Relaxed structures: bilayer LaSe3

The layers stand free in vacuum.

One layer alone (2 La and 6 Se atoms), relaxed in r2SCAN+rVV10:
8
Lattice="4.026 0 0 0 4.0257 0 0 0 37.8" pbc="T T F"
Se 1.006 0 20.664
Se 3.019 2.013 20.665
La 3.019 0 23.153
Se 1.006 2.013 24.049
Se 3.019 0 26.338
La 1.006 2.013 27.233
Se 1.006 0 29.723
Se 3.019 2.013 29.723
